Crystal record: GeCuPF (P4/mmm)

This crystal was derived from SnCuPF (P4/mmm; itself a randomly generated crystal) by replacing Sn by Ge.

PBE: plane-wave DFT (Quantum ESPRESSO), gave the structure
PET-MAD-S 1.6: machine-learned potential, relaxed for itself
r2SCAN: meta-GGA DFT (VASP), relaxed for itself

Computing times, on virtual CPUs of a shared server
Method | k-points | One run
PBE (Quantum ESPRESSO) | 9×9×8 | 2.9 min on 2 CPUs
r2SCAN (VASP) | 9×9×8 | not given
PET-MAD-S 1.6 | n/a | under 1 s on 1 CPU
One run is the wall time to compute the 4-atom cell from scratch, at fixed geometry with those k-points, plus any analysis of its bands, orbitals and charges, which differs between methods.

A machine-learned potential finds that this structure, once disturbed, distorts and gains at least 7 meV per atom. The density of states is a broadened average over interpolated bands, and can be 20% or more from the value at the Fermi level itself. The formation energy's elemental references include orthorhombic P. The Fermi velocity is from interpolated bands, which at times puts it 10 to 20% too low.

The crystal is tetragonal (P4/mmm). Its primitive cell in extended XYZ format, in Å:
4
Lattice="0 3.7054 0 0 0 3.7054 4.4634 0 0" pbc="T T T"
F 2.232 0 0
P 0 1.853 1.853
Cu 2.232 1.853 1.853
Ge 0 0 0

Formation energy (eV/atom): PBE gives −0.536, PET-MAD-S 1.6 gives −0.577
Volume per atom (Å³): PBE gives 15.32, PET-MAD-S 1.6 gives 14.87, r2SCAN gives 14.64
Bulk modulus (GPa): PBE gives 76, PET-MAD-S 1.6 gives 89, r2SCAN gives 89
Density of states at E_F (states/eV per atom): PBE gives 0.18, r2SCAN gives 0.15
Shear modulus (GPa): PBE gives 43, PET-MAD-S 1.6 gives 44, r2SCAN gives 52
Debye temperature from elasticity (K): PBE gives 390, PET-MAD-S 1.6 gives 393, r2SCAN gives 426
Highest phonon at Γ (cm⁻¹): PET-MAD-S 1.6 gives 439
Mean Fermi velocity (10⁵ m/s): PBE gives 10.7

It has no band gap in PBE.

At 0 K, PBE in the program GPAW finds it unstable, with imaginary vibration at the zone centre (down to 195i cm⁻¹).